Relaxed surfaces of BaTiO3 (Amm2)

Miller indices refer to the conventional cell with roughly a = 4.0 Å, b = 5.7 Å, c = 5.8 Å. A slab's termination, or an adsorbate's site, needn't be the most stable one. Unless it was free, the lattice is the bulk crystal's, which may come from another functional.

A (010) slab (8 Ba, 24 O and 8 Ti atoms), relaxed in r2SCAN+rVV10 with the first 12 atoms held:
40
Lattice="3.9611 0 0 0 5.7031 0 0 0 38.4594" pbc="T T F"
O 1.981 1.323 16.42
O 1.981 4.175 16.359
Ti 1.981 0.08 17.81
Ba 0 2.851 17.81
O 0 5.617 17.81
O 1.981 1.323 19.199
O 1.981 4.175 19.261
Ba 0 0 20.65
O 0 2.766 20.65
Ti 1.981 2.932 20.65
O 1.981 4.175 22.039
O 1.981 1.323 22.101
O 1.981 4.282 8.127
Ba 0 5.675 9.19
O 0 2.667 9.282
Ti 1.981 3.056 9.355
O 1.981 1.244 10.649
O 1.981 4.166 10.783
Ti 1.981 0.083 12.099
O 0 5.616 12.102
Ba 0 2.83 12.152
O 1.981 1.336 13.486
O 1.981 4.179 13.594
Ba 0 0.001 14.96
O 0 2.76 14.971
Ti 1.981 2.936 14.972
Ti 1.981 0.085 23.487
Ba 0 2.853 23.499
O 0 5.611 23.489
O 1.981 1.327 24.865
O 1.981 4.188 24.973
Ba 0 5.681 26.307
O 0 2.764 26.357
Ti 1.981 2.935 26.361
O 1.981 1.315 27.676
O 1.981 4.095 27.81
Ti 1.981 0.205 29.105
O 0 5.518 29.178
Ba 0 2.824 29.27
O 1.981 1.431 30.332
